Crystal record: Ti5N4 (R-3m)

Ti5N4 was modelled from Hf5N4 (R-3m; itself a constructed crystal) by replacing Hf by Ti.

How was it computed?
Structure relaxed by r2SCAN in the program VASP. Relaxed separately: PBEsol (Quantum ESPRESSO) and the machine-learned potential PET-MAD-S 1.6.

Computing times, on virtual CPUs of a shared Intel Xeon server
Method | k-points | One run
r2SCAN (VASP) | 12×12×12 | not given
PBEsol (Quantum ESPRESSO) | 12×12×12 | 2.8 min on 8 CPUs
v2-sregTM (VASP) | 12×12×12 | not given
PET-MAD-S 1.6 | n/a | under 1 s on 1 CPU
One run is the wall time to compute the 9-atom cell from scratch, at fixed geometry with those k-points, plus any analysis of its bands, orbitals and charges, which differs between methods.

A machine-learned potential finds that this structure, once disturbed, distorts and gains at least 20 meV per atom. The density of states is a broadened average over interpolated bands, and can be 20% or more from the value at the Fermi level itself.

Where are the atoms?
The crystal is trigonal (R-3m). Its primitive cell in POSCAR format:
Ti5N4
1.0
1.5004 2.5988 0
-1.5004 2.5988 0
0 -1.7326 12.1172
N Ti
4 5
Direct
0.1013 0.1013 0.3038
0.8987 0.8987 0.6962
0.3001 0.3001 0.9002
0.6999 0.6999 0.0998
0 0 0
0.2009 0.2009 0.6028
0.7991 0.7991 0.3972
0.4013 0.4013 0.2038
0.5987 0.5987 0.7962

What does the calculation predict?
Property | Method and value
Formation energy (eV/atom) | r2SCAN gives −1.783, PBEsol gives −1.780, PET-MAD-S 1.6 gives −1.815
Volume per atom (Å³) | r2SCAN gives 10.50, PBEsol gives 10.25, PET-MAD-S 1.6 gives 10.50
Density of states at E_F (states/eV per atom) | r2SCAN gives 0.64, PBEsol gives 0.62

It has no band gap in r2SCAN, and the states at the Fermi level are mainly Ti d.

What is known of its stability?
At 0 K, PET-MAD-S 1.6 finds almost no stiffness against one strain.